Relaxed structures from a DFT study of S on Si's site at the single Shockley stacking fault (4,2) on (0001) in SiC (P63mc)

They can include metastable forms and reference structures, such as a clean host or a free molecule. Learned potentials proposed many of the starting structures, and made any amorphous part.

A guest at one site (C144SSi143), relaxed in r2SCAN:
288
Lattice="9.2357 -5.3322 0 0 10.6644 0 -1.5393 -0.8887 30.214" pbc="T T T"
Si 4.618 -2.667 0.007
Si 7.697 -2.667 0.007
Si 0.001 -0.001 0.006
Si 3.079 0 0.006
Si 6.158 -0.001 0.006
Si 1.54 2.665 0.006
Si 4.618 2.665 0.006
Si 7.697 2.666 0.007
Si 0.001 5.332 0.007
Si 3.079 5.332 0.006
Si 6.158 5.332 0.007
Si 1.54 7.998 0.007
C 4.618 -2.667 1.9
C 7.697 -2.667 1.9
C 0.001 -0.001 1.9
C 3.079 -0.001 1.9
C 6.158 -0.001 1.9
C 1.54 2.666 1.9
C 4.618 2.666 1.9
C 7.697 2.666 1.9
C 0.001 5.332 1.9
C 3.079 5.332 1.9
C 6.158 5.332 1.9
C 1.54 7.998 1.9
Si 6.158 -3.555 2.522
Si 1.54 -0.889 2.522
Si 4.618 -0.889 2.522
Si 7.697 -0.889 2.522
Si 0.001 1.777 2.522
Si 3.079 1.777 2.522
Si 6.158 1.777 2.522
Si 1.54 4.443 2.522
Si 4.618 4.443 2.522
Si 7.697 4.443 2.522
Si 0.001 7.109 2.522
Si 3.079 7.109 2.522
C 6.158 -3.555 4.41
C 1.54 -0.889 4.41
C 4.618 -0.889 4.41
C 7.697 -0.889 4.41
C 0.001 1.777 4.41
C 3.079 1.777 4.41
C 6.158 1.777 4.41
C 1.54 4.443 4.41
C 4.618 4.443 4.41
C 7.697 4.443 4.41
C 0.001 7.109 4.41
C 3.079 7.109 4.41
Si 7.697 -4.444 5.034
Si 3.079 -1.778 5.034
Si 6.158 -1.778 5.034
Si 1.54 0.888 5.034
Si 4.619 0.888 5.034
Si 7.697 0.888 5.034
Si 0.001 3.554 5.034
Si 3.079 3.554 5.034
Si 6.158 3.554 5.034
Si 1.54 6.22 5.034
Si 4.618 6.22 5.034
Si 0 8.886 5.034
C 7.697 -4.444 6.922
C 3.08 -1.778 6.922
C 6.158 -1.778 6.922
C 1.54 0.888 6.922
C 4.619 0.888 6.922
C 7.697 0.888 6.922
C 0.001 3.555 6.922
C 3.079 3.555 6.922
C 6.157 3.554 6.922
C 1.54 6.22 6.922
C 4.618 6.22 6.922
C 0 8.886 6.922
Si 4.619 -2.667 7.551
Si 7.697 -2.667 7.55
Si 0 -0.001 7.551
Si 3.079 -0.001 7.551
Si 6.158 -0.001 7.551
Si 1.54 2.666 7.551
Si 4.618 2.665 7.55
Si 7.696 2.665 7.551
Si 0 5.332 7.551
Si 3.079 5.332 7.551
Si 6.157 5.331 7.551
Si 1.54 7.998 7.55
C 4.62 -2.668 9.445
C 7.698 -2.667 9.443
C 0 -0.001 9.444
C 3.08 -0.001 9.444
C 6.159 -0.002 9.445
C 1.54 2.666 9.444
C 4.617 2.665 9.443
C 7.695 2.665 9.445
C 0.001 5.333 9.445
C 3.079 5.333 9.445
C 6.156 5.331 9.445
C 1.54 7.999 9.443
Si 7.695 -4.445 10.065
Si 3.08 -1.779 10.065
Si 6.16 -1.779 10.067
Si 1.54 0.888 10.066
Si 4.62 0.887 10.065
Si 7.697 0.888 10.07
Si 0 3.556 10.065
Si 3.079 3.556 10.065
Si 6.155 3.553 10.067
Si 1.54 6.223 10.067
Si 4.618 6.22 10.07
Si -0.001 8.885 10.065
C 7.694 -4.446 11.952
C 3.082 -1.78 11.952
C 6.162 -1.78 11.954
C 1.54 0.888 11.955
C 4.622 0.886 11.952
C 7.697 0.888 11.96
C 0 3.558 11.952
C 3.079 3.558 11.952
C 6.154 3.552 11.954
C 1.54 6.225 11.954
C 4.618 6.22 11.96
C -0.003 8.884 11.952
Si 6.158 -3.556 12.585
Si 1.54 -0.896 12.57
Si 4.623 -0.892 12.575
Si 7.697 -0.889 12.585
Si -0.005 1.78 12.57
Si 3.085 1.78 12.57
Si 6.158 1.777 12.585
Si 1.54 4.449 12.575
Si 4.618 4.443 12.585
Si 7.692 4.44 12.575
Si 0 7.109 12.585
Si 3.079 7.109 12.585
C 6.155 -3.555 14.479
C 1.54 -0.905 14.455
C 4.623 -0.892 14.46
C 7.695 -0.888 14.479
C -0.013 1.784 14.455
C 3.092 1.784 14.455
C 6.16 1.778 14.479
C 1.54 4.448 14.46
C 4.62 4.444 14.479
C 7.692 4.44 14.46
C 0 7.106 14.479
C 3.08 7.106 14.479
Si 0.005 0.002 15.049
Si 3.075 0.001 15.049
Si 1.54 2.661 15.049
Si 4.615 -2.664 15.101
Si 7.692 -2.664 15.099
Si 6.154 0.001 15.101
Si 4.623 2.668 15.099
Si 7.7 2.668 15.101
Si 0.001 5.327 15.101
Si 3.078 5.327 15.101
Si 6.162 5.333 15.101
Si 1.54 7.992 15.098
C 4.61 -2.656 16.994
C 7.697 -2.667 16.995
C -0.025 -0.015 16.951
C 3.104 -0.015 16.951
C 6.144 0.001 16.994
S 1.54 0.888 17.031
C 1.54 2.694 16.951
C 4.618 2.665 16.995
C 7.706 2.677 16.994
C 0.006 5.318 16.994
C 3.074 5.318 16.994
C 6.172 5.333 16.994
C 1.54 7.998 16.995
Si 6.152 -1.775 17.638
Si 7.697 0.888 17.634
Si 6.163 3.557 17.638
Si 1.54 6.213 17.638
Si 4.618 6.22 17.634
Si 7.691 -4.426 17.66
Si 3.066 -1.793 17.66
Si 4.625 0.907 17.66
Si -0.019 3.55 17.66
Si 3.098 3.55 17.66
Si 0.014 8.871 17.66
C 7.699 -4.442 19.535
C 3.076 -1.777 19.535
C 6.156 -1.777 19.527
C 4.616 0.89 19.535
C 7.697 0.888 19.525
C 0 3.551 19.535
C 3.08 3.551 19.535
C 6.159 3.555 19.527
C 1.54 6.218 19.527
C 4.618 6.22 19.525
C 0.004 8.887 19.535
C 1.54 0.888 19.621
Si 4.616 -2.664 20.158
Si 7.698 -2.667 20.163
Si 0.037 0.02 20.157
Si 3.043 0.02 20.157
Si 6.154 0 20.158
Si 1.54 2.623 20.157
Si 4.618 2.665 20.163
Si 7.7 2.668 20.158
Si 0.002 5.328 20.158
Si 3.078 5.328 20.158
Si 6.161 5.332 20.158
Si 1.54 7.998 20.163
C 4.62 -2.668 22.042
C 7.697 -2.667 22.045
C 6.159 -0.002 22.042
C 4.618 2.665 22.045
C 7.695 2.665 22.042
C 0.001 5.333 22.042
C 3.079 5.333 22.042
C 6.156 5.33 22.042
C 1.54 7.998 22.045
C -0.011 -0.008 22.057
C 3.091 -0.008 22.057
C 1.54 2.679 22.057
Si 6.158 -3.557 22.675
Si 1.54 -0.884 22.675
Si 4.619 -0.89 22.68
Si 7.698 -0.889 22.675
Si 0.005 1.774 22.675
Si 3.075 1.774 22.675
Si 6.157 1.776 22.675
Si 1.54 4.444 22.68
Si 4.617 4.443 22.675
Si 7.696 4.442 22.68
Si 0 7.11 22.675
Si 3.08 7.11 22.675
C 6.158 -3.557 24.567
C 1.54 -0.89 24.57
C 4.623 -0.892 24.573
C 7.699 -0.889 24.567
C 0 1.777 24.57
C 3.08 1.777 24.57
C 6.157 1.775 24.567
C 1.54 4.448 24.573
C 4.617 4.443 24.567
C 7.692 4.44 24.573
C 0 7.11 24.567
C 3.08 7.11 24.567
Si 4.62 -2.667 25.193
Si 7.698 -2.667 25.191
Si -0.001 -0.001 25.19
Si 3.08 -0.001 25.19
Si 6.159 -0.002 25.193
Si 1.54 2.667 25.19
Si 4.618 2.665 25.191
Si 7.695 2.665 25.193
Si 0.001 5.333 25.193
Si 3.079 5.333 25.193
Si 6.156 5.33 25.193
Si 1.54 7.999 25.191
C 4.619 -2.668 27.08
C 7.697 -2.666 27.079
C 0 -0.001 27.079
C 3.08 -0.001 27.079
C 6.159 0 27.08
C 1.54 2.666 27.079
C 4.619 2.666 27.079
C 7.697 2.665 27.08
C 0 5.332 27.08
C 3.08 5.332 27.08
C 6.157 5.332 27.08
C 1.54 7.997 27.079
Si 7.697 -4.444 27.703
Si 3.079 -1.778 27.703
Si 6.158 -1.778 27.704
Si 1.54 0.888 27.703
Si 4.619 0.888 27.703
Si 7.697 0.888 27.705
Si 0.001 3.554 27.703
Si 3.079 3.554 27.703
Si 6.158 3.554 27.704
Si 1.54 6.22 27.704
Si 4.618 6.22 27.705
Si 0.001 8.886 27.703
C 7.697 -4.444 29.591
C 3.079 -1.778 29.591
C 6.158 -1.778 29.592
C 1.54 0.888 29.591
C 4.619 0.888 29.591
C 7.697 0.888 29.592
C 0.001 3.554 29.591
C 3.079 3.554 29.591
C 6.158 3.554 29.592
C 1.54 6.22 29.592
C 4.618 6.22 29.592
C 0.001 8.886 29.591

A guest at one site (C144SSi143), relaxed in r2SCAN:
288
Lattice="9.2357 -5.3322 0 0 10.6644 0 -1.5393 -0.8887 30.214" pbc="T T T"
Si 7.697 -2.667 0
Si 3.078 -0.001 0
Si 6.157 -0.001 0
Si 1.539 2.665 0
Si 4.618 2.665 0
Si 7.696 2.665 0
Si 0 5.331 0
Si 3.078 5.331 0
Si 6.157 5.331 0
Si 1.539 7.998 0
Si 4.618 7.997 0
Si 0 10.663 0
C 4.615 -2.669 1.893
C 7.694 -2.669 1.893
C -0.003 -0.003 1.893
C 3.076 -0.003 1.893
C 6.154 -0.003 1.893
C 1.536 2.663 1.893
C 4.615 2.663 1.893
C 7.693 2.663 1.893
C -0.003 5.33 1.893
C 3.076 5.33 1.893
C 6.154 5.329 1.893
C 1.536 7.996 1.893
Si 6.154 -3.558 2.519
Si 1.536 -0.892 2.519
Si 4.614 -0.892 2.519
Si 7.693 -0.892 2.519
Si -0.003 1.774 2.519
Si 3.075 1.774 2.519
Si 6.154 1.774 2.519
Si 1.536 4.441 2.519
Si 4.614 4.441 2.519
Si 7.693 4.441 2.519
Si -0.003 7.107 2.519
Si 3.075 7.107 2.519
C 6.151 -3.559 4.406
C 1.533 -0.893 4.406
C 4.612 -0.893 4.406
C 7.69 -0.893 4.406
C -0.006 1.773 4.406
C 3.072 1.773 4.406
C 6.151 1.773 4.406
C 1.533 4.439 4.406
C 4.612 4.439 4.406
C 7.69 4.439 4.406
C -0.006 7.105 4.406
C 3.072 7.105 4.406
Si 7.69 -4.448 5.034
Si 3.072 -1.782 5.034
Si 6.15 -1.782 5.034
Si 1.533 0.884 5.034
Si 4.611 0.884 5.033
Si 7.69 0.884 5.034
Si 6.15 3.55 5.033
Si -0.007 3.55 5.034
Si 3.072 3.55 5.033
Si 1.533 6.216 5.034
Si 4.611 6.216 5.034
Si -0.006 8.882 5.034
C 7.687 -4.449 6.921
C 3.069 -1.784 6.921
C 6.148 -1.784 6.921
C 1.53 0.882 6.921
C 4.608 0.882 6.92
C 7.687 0.882 6.921
C -0.009 3.549 6.921
C 3.069 3.549 6.92
C 6.148 3.548 6.92
C 1.53 6.214 6.921
C 4.608 6.215 6.921
C -0.009 8.881 6.921
Si 4.608 -2.672 7.554
Si 7.686 -2.672 7.554
Si -0.01 -0.007 7.553
Si 3.069 -0.007 7.553
Si 6.147 -0.007 7.554
Si 1.529 2.659 7.553
Si 4.607 2.659 7.552
Si 7.687 2.659 7.553
Si -0.009 5.326 7.554
Si 3.069 5.326 7.554
Si 6.147 5.326 7.553
Si 1.53 7.991 7.554
C 4.605 -2.674 9.447
C 7.683 -2.673 9.448
C -0.013 -0.008 9.446
C 3.066 -0.009 9.446
C 6.145 -0.008 9.447
C 1.526 2.658 9.446
C 4.603 2.657 9.443
C 7.684 2.658 9.444
C -0.012 5.324 9.447
C 3.066 5.324 9.447
C 6.144 5.324 9.444
C 1.527 7.989 9.448
Si 7.683 -4.452 10.072
Si 3.066 -1.786 10.074
Si 6.144 -1.785 10.074
Si 1.526 0.88 10.072
Si 4.604 0.88 10.071
Si 7.684 0.881 10.072
Si -0.013 3.546 10.074
Si 3.065 3.546 10.071
Si 6.142 3.545 10.068
Si 1.527 6.211 10.074
Si 4.606 6.213 10.072
Si -0.013 8.878 10.072
C 6.138 3.543 11.95
C 7.679 -4.454 11.957
C 3.063 -1.786 11.962
C 6.141 -1.785 11.964
C 1.523 0.879 11.959
C 4.602 0.879 11.96
C 7.683 0.879 11.959
C -0.014 3.544 11.962
C 3.063 3.544 11.96
C 1.526 6.209 11.964
C 4.604 6.212 11.959
C -0.017 8.876 11.957
Si 6.143 -3.564 12.59
Si 1.518 -0.899 12.589
Si 4.601 -0.896 12.59
Si 7.683 -0.897 12.589
Si -0.019 1.763 12.589
Si 3.062 1.767 12.582
Si 6.143 1.768 12.584
Si 1.525 4.431 12.59
Si 4.604 4.434 12.584
Si 7.675 4.43 12.583
Si -0.014 7.1 12.59
Si 3.065 7.1 12.589
C 6.142 -3.561 14.479
C 1.515 -0.898 14.475
C 4.599 -0.892 14.489
C 7.683 -0.898 14.477
C -0.019 1.76 14.475
C 3.064 1.768 14.478
C 6.143 1.766 14.471
C 1.528 4.427 14.489
C 4.602 4.436 14.471
C 7.671 4.428 14.453
C -0.012 7.098 14.479
C 3.065 7.101 14.477
Si 4.603 -2.672 15.104
Si 7.686 -2.677 15.104
Si -0.032 -0.019 15.139
Si 3.042 -0.009 15.078
Si 6.148 -0.005 15.106
Si 1.514 2.638 15.078
Si 4.614 2.663 15.098
Si 7.681 2.66 15.102
Si -0.012 5.321 15.104
Si 3.07 5.325 15.106
Si 6.145 5.321 15.102
Si 1.526 7.993 15.105
C 7.684 -2.677 16.992
C 4.602 -2.649 16.994
C -0.108 -0.064 16.95
C 3.125 0 16.989
C 6.168 -0.01 16.994
C 7.687 2.633 16.989
C 1.564 2.705 16.989
C 4.632 2.674 16.982
C 0.008 5.309 16.994
C 3.076 5.345 16.994
C 6.125 5.339 16.989
C 1.524 7.992 16.992
Si 7.708 -4.476 17.592
Si 3.048 -1.796 17.631
Si 6.153 -1.78 17.622
Si 4.658 0.912 17.635
Si 7.701 0.876 17.619
Si -0.031 3.536 17.631
Si 3.119 3.577 17.635
Si 6.169 3.561 17.608
Si 1.536 6.217 17.622
Si 4.61 6.23 17.619
Si -0.021 8.912 17.592
S 2.025 1.168 17.81
C 7.695 -4.439 19.5
C 3.08 -1.768 19.52
C 6.164 -1.776 19.518
C 1.588 0.916 19.527
C 4.647 0.892 19.524
C 7.708 0.886 19.516
C 0.009 3.55 19.52
C 3.097 3.577 19.524
C 6.166 3.559 19.51
C 1.545 6.224 19.518
C 4.622 6.231 19.516
C 0.004 8.882 19.5
Si 4.627 -2.663 20.141
Si 7.7 -2.674 20.138
Si -0.015 -0.009 20.086
Si 6.18 -0.002 20.147
Si 4.634 2.674 20.143
Si 7.705 2.668 20.131
Si 0.008 5.337 20.141
Si 6.164 5.337 20.131
Si 3.089 5.351 20.147
Si 1.535 8.003 20.138
Si 3.137 -0.006 20.17
Si 1.564 2.718 20.17
C 4.625 -2.661 22.029
C 7.704 -2.664 22.027
C 0.02 0.011 21.996
C 3.09 0.005 22.039
C 6.169 0.002 22.034
C 1.55 2.672 22.039
C 4.628 2.671 22.03
C 7.705 2.67 22.023
C 0.009 5.334 22.029
C 3.087 5.34 22.034
C 6.165 5.337 22.023
C 1.546 8.002 22.027
Si 7.709 4.45 22.645
Si 6.165 -3.553 22.659
Si 1.544 -0.886 22.654
Si 4.633 -0.888 22.668
Si 7.706 -0.888 22.663
Si 0.006 1.779 22.654
Si 3.093 1.785 22.667
Si 6.168 1.782 22.661
Si 4.628 4.449 22.661
Si 1.548 4.455 22.668
Si 0.006 7.114 22.659
Si 3.085 7.116 22.663
C 1.544 -0.885 24.549
C 0.007 1.778 24.549
C 7.706 4.448 24.544
C 6.163 -3.552 24.553
C 4.625 -0.886 24.557
C 7.704 -0.887 24.555
C 3.086 1.781 24.556
C 6.164 1.781 24.554
C 1.546 4.447 24.557
C 4.625 4.447 24.554
C 0.006 7.112 24.553
C 3.084 7.114 24.555
Si 4.624 -2.664 25.181
Si 7.702 -2.665 25.178
Si 0.006 0.002 25.177
Si 3.084 0.002 25.18
Si 6.164 0.003 25.181
Si 1.544 2.668 25.18
Si 4.625 2.669 25.181
Si 7.703 2.67 25.176
Si 0.005 5.335 25.181
Si 3.086 5.336 25.181
Si 6.165 5.335 25.176
Si 1.544 8.001 25.178
C 4.622 -2.665 27.068
C 7.7 -2.666 27.066
C 0.003 0.001 27.065
C 3.081 0.001 27.067
C 6.161 0.001 27.068
C 1.542 2.667 27.067
C 4.621 2.667 27.067
C 7.7 2.668 27.065
C 0.003 5.334 27.068
C 3.082 5.333 27.068
C 6.162 5.333 27.065
C 1.542 8 27.066
Si 7.7 -4.443 27.694
Si 3.081 -1.777 27.694
Si 6.161 -1.777 27.695
Si 1.542 0.889 27.694
Si 4.621 0.889 27.695
Si 7.699 0.89 27.694
Si 0.003 3.556 27.694
Si 3.081 3.555 27.695
Si 6.16 3.556 27.694
Si 1.542 6.222 27.695
Si 4.622 6.221 27.694
Si 0.003 8.888 27.694
C 7.697 -4.444 29.581
C 3.079 -1.778 29.581
C 6.158 -1.778 29.581
C 1.539 0.888 29.581
C 4.618 0.888 29.581
C 7.697 0.889 29.581
C 0 3.554 29.581
C 3.079 3.554 29.581
C 6.158 3.554 29.581
C 1.54 6.22 29.581
C 4.619 6.22 29.581
C 0 8.886 29.581

A guest at one site (C144SSi143), relaxed in r2SCAN:
288
Lattice="9.2357 -5.3322 0 0 10.6644 0 -1.5393 -0.8887 30.214" pbc="T T T"
Si 9.234 -5.332 0
Si 4.616 -2.665 0
Si 7.695 -2.665 0
Si 3.077 0.001 0
Si 6.155 0.001 0
Si 9.234 0 0
Si 1.538 2.667 0
Si 4.616 2.667 0
Si 7.694 2.667 0
Si 3.077 5.333 0
Si 6.155 5.333 0
Si 1.537 7.999 0
C 4.619 -2.667 1.893
C 7.698 -2.667 1.893
C 0.001 -0.001 1.893
C 3.08 -0.001 1.893
C 6.158 -0.001 1.893
C 1.541 2.665 1.893
C 4.619 2.665 1.893
C 7.697 2.665 1.893
C 0.001 5.331 1.893
C 3.08 5.331 1.893
C 6.158 5.331 1.893
C 1.54 7.997 1.893
Si 6.159 -3.556 2.519
Si 1.541 -0.89 2.519
Si 4.619 -0.89 2.519
Si 7.698 -0.89 2.519
Si 0.002 1.776 2.519
Si 3.08 1.776 2.519
Si 6.159 1.776 2.519
Si 1.541 4.442 2.519
Si 4.62 4.442 2.519
Si 7.698 4.442 2.519
Si 0.002 7.108 2.519
Si 3.08 7.108 2.519
C 6.161 -3.558 4.406
C 1.544 -0.892 4.406
C 4.622 -0.891 4.406
C 7.701 -0.891 4.406
C 0.004 1.775 4.406
C 3.083 1.775 4.406
C 6.161 1.775 4.406
C 1.544 4.441 4.406
C 4.622 4.441 4.406
C 7.701 4.44 4.406
C 0.004 7.107 4.406
C 3.083 7.107 4.406
Si 7.701 -4.447 5.033
Si 3.083 -1.781 5.034
Si 6.162 -1.781 5.033
Si 1.544 0.886 5.034
Si 4.623 0.886 5.034
Si 7.701 0.886 5.034
Si 0.005 3.552 5.033
Si 3.084 3.552 5.034
Si 6.162 3.552 5.034
Si 1.544 6.218 5.034
Si 4.623 6.218 5.034
Si 0.005 8.884 5.034
C 7.704 -4.449 6.92
C 3.086 -1.782 6.921
C 6.165 -1.782 6.92
C 1.547 0.884 6.921
C 4.625 0.884 6.921
C 7.704 0.884 6.921
C 0.008 3.55 6.92
C 3.086 3.55 6.921
C 6.165 3.55 6.921
C 1.547 6.216 6.921
C 4.625 6.216 6.921
C 0.007 8.882 6.921
Si 4.626 -2.671 7.552
Si 7.705 -2.672 7.552
Si 0.008 -0.005 7.553
Si 3.087 -0.005 7.553
Si 6.165 -0.005 7.552
Si 1.548 2.661 7.553
Si 4.626 2.662 7.554
Si 7.704 2.661 7.554
Si 0.008 5.327 7.553
Si 3.086 5.327 7.554
Si 6.165 5.327 7.553
Si 1.547 7.993 7.554
C 4.629 -2.673 9.444
C 7.709 -2.674 9.443
C 0.011 -0.007 9.446
C 3.09 -0.007 9.446
C 6.168 -0.007 9.444
C 1.551 2.659 9.446
C 4.629 2.661 9.448
C 7.707 2.66 9.447
C 0.01 5.326 9.447
C 3.089 5.326 9.447
C 6.168 5.326 9.447
C 1.549 7.991 9.447
Si 7.708 -4.45 10.071
Si 3.09 -1.785 10.072
Si 6.17 -1.785 10.068
Si 1.551 0.882 10.072
Si 4.63 0.882 10.072
Si 7.706 0.882 10.072
Si 0.011 3.548 10.071
Si 3.089 3.548 10.074
Si 6.169 3.549 10.074
Si 1.55 6.213 10.074
Si 4.628 6.215 10.072
Si 0.011 8.881 10.074
C 6.175 -1.788 11.95
C 7.71 -4.451 11.959
C 3.093 -1.787 11.957
C 1.553 0.88 11.959
C 4.633 0.88 11.957
C 7.709 0.882 11.959
C 0.013 3.546 11.959
C 3.091 3.545 11.962
C 6.171 3.549 11.964
C 1.551 6.211 11.964
C 4.63 6.213 11.959
C 0.014 8.88 11.962
Si 6.17 -3.562 12.584
Si 1.559 -0.897 12.589
Si 4.637 -0.9 12.583
Si 7.709 -0.896 12.584
Si 0.014 1.769 12.582
Si 3.095 1.764 12.589
Si 6.17 1.77 12.59
Si 1.551 4.432 12.59
Si 4.63 4.437 12.589
Si 7.712 4.438 12.59
Si 0.012 7.102 12.589
Si 3.091 7.102 12.59
C 6.17 -3.565 14.471
C 1.562 -0.896 14.475
C 4.641 -0.903 14.453
C 7.711 -0.895 14.471
C 0.013 1.77 14.478
C 3.096 1.761 14.475
C 6.17 1.773 14.479
C 1.549 4.429 14.489
C 4.629 4.436 14.477
C 7.714 4.442 14.489
C 0.012 7.103 14.477
C 3.089 7.1 14.478
Si 4.631 -2.67 15.102
Si 7.698 -2.668 15.098
Si 0.034 -0.007 15.077
Si 3.109 -0.018 15.139
Si 6.167 -0.01 15.102
Si 1.562 2.639 15.077
Si 4.627 2.657 15.104
Si 7.71 2.662 15.104
Si 0.006 5.327 15.106
Si 3.089 5.322 15.104
Si 6.165 5.329 15.106
Si 1.551 7.994 15.104
C 3.185 -0.062 16.95
C 4.625 -2.697 16.989
C 7.68 -2.657 16.981
C -0.048 0.002 16.989
C 6.188 0.009 16.989
C 1.513 2.707 16.989
C 4.628 2.656 16.992
C 7.71 2.685 16.994
C 0 5.347 16.993
C 3.069 5.31 16.994
C 6.144 5.324 16.993
C 1.553 7.994 16.992
Si 7.655 -4.419 17.634
Si 3.098 -1.751 17.592
Si 6.144 -1.77 17.608
Si 4.604 0.858 17.592
Si 7.703 0.899 17.619
Si 3.108 3.538 17.631
Si -0.043 3.578 17.634
Si 6.159 3.553 17.622
Si 1.541 6.219 17.622
Si 4.612 6.209 17.619
Si 0.029 8.87 17.631
S 1.053 1.169 17.809
C 7.666 -4.439 19.524
C 3.073 -1.781 19.5
C 6.147 -1.772 19.51
C 1.488 0.918 19.527
C 4.618 0.895 19.5
C 7.69 0.901 19.516
C -0.02 3.579 19.524
C 3.067 3.551 19.52
C 6.148 3.558 19.518
C 1.532 6.226 19.518
C 4.604 6.22 19.516
C -0.003 8.898 19.52
Si 4.608 -2.663 20.131
Si 7.678 -2.656 20.143
Si 3.091 -0.008 20.086
Si 6.149 0.006 20.131
Si 4.613 2.66 20.138
Si 7.686 2.671 20.141
Si 3.069 5.339 20.141
Si 6.133 5.332 20.147
Si -0.012 5.353 20.147
Si 1.542 8.005 20.138
Si -0.06 -0.004 20.17
Si 1.513 2.72 20.17
C 4.607 -2.661 22.023
C 7.684 -2.66 22.03
C -0.013 0.006 22.038
C 3.057 0.012 21.996
C 6.147 0.006 22.023
C 1.527 2.674 22.038
C 4.609 2.67 22.027
C 7.688 2.673 22.029
C -0.01 5.342 22.034
C 3.068 5.336 22.029
C 6.143 5.336 22.034
C 1.531 8.004 22.027
Si 4.603 -0.881 22.645
Si 6.144 -3.549 22.661
Si 1.533 -0.884 22.654
Si 7.684 -0.881 22.661
Si -0.016 1.786 22.667
Si 3.071 1.78 22.654
Si 6.148 1.781 22.659
Si 4.606 4.446 22.663
Si 7.679 4.446 22.668
Si 1.529 4.457 22.668
Si -0.008 7.118 22.663
Si 3.07 7.115 22.659
C 1.532 -0.883 24.549
C 4.606 -0.882 24.544
C 3.07 1.78 24.549
C 6.148 -3.55 24.554
C 7.688 -0.884 24.554
C -0.009 1.782 24.556
C 6.15 1.782 24.552
C 1.531 4.448 24.557
C 4.609 4.447 24.555
C 7.688 4.448 24.557
C -0.007 7.115 24.555
C 3.071 7.113 24.552
Si 4.609 -2.66 25.176
Si 7.687 -2.661 25.181
Si -0.007 0.004 25.18
Si 3.071 0.004 25.177
Si 6.147 0.004 25.176
Si 1.533 2.67 25.18
Si 4.61 2.669 25.178
Si 7.689 2.669 25.181
Si -0.009 5.337 25.181
Si 3.072 5.337 25.181
Si 6.148 5.337 25.181
Si 1.533 8.003 25.178
C 4.612 -2.662 27.065
C 7.691 -2.663 27.067
C -0.005 0.002 27.066
C 3.073 0.003 27.065
C 6.151 0.002 27.065
C 1.535 2.668 27.066
C 4.612 2.668 27.066
C 7.691 2.668 27.068
C -0.006 5.335 27.067
C 3.073 5.335 27.068
C 6.152 5.335 27.067
C 1.534 8.002 27.066
Si 7.692 -4.441 27.694
Si 3.074 -1.775 27.694
Si 6.152 -1.775 27.694
Si 1.535 0.891 27.694
Si 4.613 0.891 27.694
Si 7.691 0.891 27.694
Si -0.005 3.557 27.694
Si 3.074 3.557 27.694
Si 6.152 3.557 27.694
Si 1.534 6.224 27.694
Si 4.613 6.224 27.694
Si -0.005 8.889 27.694
C 7.694 -4.443 29.581
C 3.076 -1.776 29.581
C 6.155 -1.776 29.581
C 1.537 0.889 29.581
C 4.616 0.889 29.581
C 7.694 0.889 29.581
C -0.002 3.556 29.581
C 3.076 3.556 29.581
C 6.155 3.556 29.581
C 1.537 6.222 29.581
C 4.616 6.222 29.581
C -0.002 8.888 29.581
